Relaxed structures from a DFT study of a free-standing (112) film of 8 cation layers cut from tetragonal (P42/nmc) ZrO2; indexed on a 3.6 × 3.6 × 5.2 Å cell, with 3 × (O replaced by NH) on each face per 37 Å² cell

They can include metastable forms, forms that only their symmetry keeps from distorting, and reference structures, such as a clean host or a free molecule. Many lattices were held, and may come from another functional. Learned potentials proposed many of the starting structures, and made any amorphous part.

A film (6 H, 6 N, 26 O and 16 Zr atoms), relaxed in r2SCAN+rVV10:
54
Lattice="5.0837 0 0 0 7.2749 0 0 0 30.7" pbc="T T F"
H 2.244 2.18 7.006
H 0.867 2.222 7.879
H 4.868 5.765 7.919
N 1.885 2.202 7.963
N 4.101 5.769 8.587
O 1.676 5.864 8.985
Zr 2.903 4.038 9.146
Zr 2.818 0.365 9.168
O 4.111 2.26 9.161
O 1.383 3.776 10.479
Zr 0.32 5.878 10.487
N 1.463 0.622 10.684
O 4.007 0.147 10.818
Zr 0.064 2.182 10.941
O 3.908 4.316 10.939
O 3.734 2.145 12.427
O 1.17 5.664 12.374
Zr 2.546 0.419 12.554
Zr 2.601 4.112 12.681
O 1.229 2.447 12.776
O 3.609 5.998 13.013
O 1.301 0.289 14.207
O 3.872 3.886 14.309
Zr 0.032 5.917 14.407
Zr 0.063 2.285 14.49
O 3.881 0.673 14.621
O 1.354 4.3 14.589
O 1.34 2.124 16.079
O 3.894 5.771 16.113
Zr 2.605 0.51 16.212
Zr 2.576 4.154 16.293
O 1.328 6.188 16.389
O 3.846 2.509 16.493
O 1.071 4.077 17.689
O 3.774 0.351 17.925
Zr 0.061 5.963 18.02
Zr 0.008 2.382 18.145
O 1.197 0.655 18.273
O 3.718 4.409 18.328
Zr 2.609 0.62 19.76
O 1.368 5.759 19.762
O 1.469 2.654 19.884
N 4.009 2.178 20.016
Zr 2.866 4.199 20.214
O 3.928 6.3 20.224
O 1.572 0.541 21.54
Zr 0.28 2.434 21.533
Zr 0.365 6.037 21.555
O 4.223 4.212 21.715
N 1.563 4.304 22.114
N 4.43 0.596 22.736
H 3.412 0.575 22.82
H 2.331 4.309 22.782
H 4.787 0.62 23.694

A film (6 H, 6 N, 26 O and 16 Zr atoms), relaxed in r2SCAN+rVV10:
54
Lattice="5.0837 0 0 0 7.2749 0 0 0 30.7" pbc="T T F"
H 2.936 5.811 6.999
H 0.313 2.127 7.905
H 4.314 5.86 7.87
N 3.296 5.84 7.956
N 1.078 2.131 8.576
O 3.503 2.224 8.976
Zr 2.275 0.4 9.132
Zr 2.365 4.003 9.164
O 1.07 5.897 9.151
O 3.787 0.135 10.477
Zr 4.861 2.244 10.475
N 3.72 4.257 10.681
O 1.176 3.78 10.807
O 1.268 0.678 10.926
Zr 0.036 5.814 10.933
O 4.013 2.024 12.364
O 1.462 5.776 12.397
Zr 2.586 0.463 12.643
Zr 2.645 4.059 12.567
O 3.96 6.089 12.775
O 1.579 2.359 12.995
O 3.915 3.929 14.209
O 1.304 0.238 14.264
Zr 0.077 2.294 14.371
Zr 0.025 5.89 14.508
O 3.826 0.675 14.595
O 1.335 4.319 14.605
O 1.214 2.119 16.094
O 3.808 5.763 16.104
Zr 2.526 0.549 16.191
Zr 2.472 4.144 16.329
O 1.246 6.201 16.435
O 3.718 2.508 16.492
O 0.969 4.078 17.703
O 3.673 0.349 17.925
Zr 4.987 2.377 18.134
Zr 5.047 5.976 18.055
O 1.087 0.662 18.302
O 3.619 4.415 18.336
Zr 2.513 0.625 19.767
O 1.279 5.76 19.774
O 1.372 2.659 19.893
N 3.912 2.181 20.019
Zr 2.772 4.196 20.225
O 3.844 6.304 20.224
O 1.478 0.543 21.549
Zr 0.184 2.435 21.536
Zr 0.272 6.039 21.568
O 4.129 4.214 21.724
N 1.47 4.306 22.124
N 4.335 0.594 22.744
H 3.317 0.572 22.828
H 2.235 4.309 22.794
H 4.694 0.622 23.701

A film (6 H, 6 N, 26 O and 16 Zr atoms), relaxed in r2SCAN+rVV10:
54
Lattice="5.0837 0 0 0 7.2749 0 0 0 30.7" pbc="T T F"
H 2.242 2.113 7.02
H 0.87 2.108 7.9
H 4.902 5.851 7.921
N 1.888 2.108 7.979
N 4.076 5.829 8.516
Zr 2.896 0.335 9.136
O 4.152 2.186 9.083
Zr 2.933 4.025 9.132
O 1.678 5.889 9.099
O 1.438 3.73 10.492
Zr 0.252 5.773 10.541
O 1.569 0.731 10.705
O 4.081 0.176 10.797
Zr 0.012 2.252 10.922
N 3.975 4.215 10.885
O 1.292 5.749 12.318
O 3.755 2.106 12.461
Zr 2.577 0.385 12.621
Zr 2.639 4.092 12.569
O 1.235 2.441 12.764
O 3.708 5.997 12.949
O 1.278 0.28 14.207
O 3.825 3.889 14.296
Zr 0.035 2.307 14.443
Zr 0.02 5.902 14.439
O 3.829 0.673 14.597
O 1.299 4.298 14.578
O 1.29 2.123 16.062
O 3.865 5.772 16.103
Zr 2.569 0.527 16.213
Zr 2.54 4.15 16.263
O 1.303 6.189 16.386
O 3.797 2.504 16.487
O 1.048 4.075 17.675
O 3.754 0.349 17.913
Zr 0.035 5.96 18.021
Zr 5.064 2.385 18.124
O 1.18 0.662 18.257
O 3.698 4.407 18.317
Zr 2.587 0.622 19.748
O 1.349 5.76 19.749
O 1.445 2.654 19.872
N 3.986 2.177 20.003
Zr 2.844 4.195 20.199
O 3.911 6.299 20.206
O 1.551 0.54 21.528
Zr 0.258 2.433 21.52
Zr 0.344 6.036 21.544
O 4.2 4.212 21.701
N 1.54 4.303 22.102
N 4.41 0.593 22.724
H 3.392 0.572 22.809
H 2.309 4.308 22.768
H 4.77 0.616 23.68
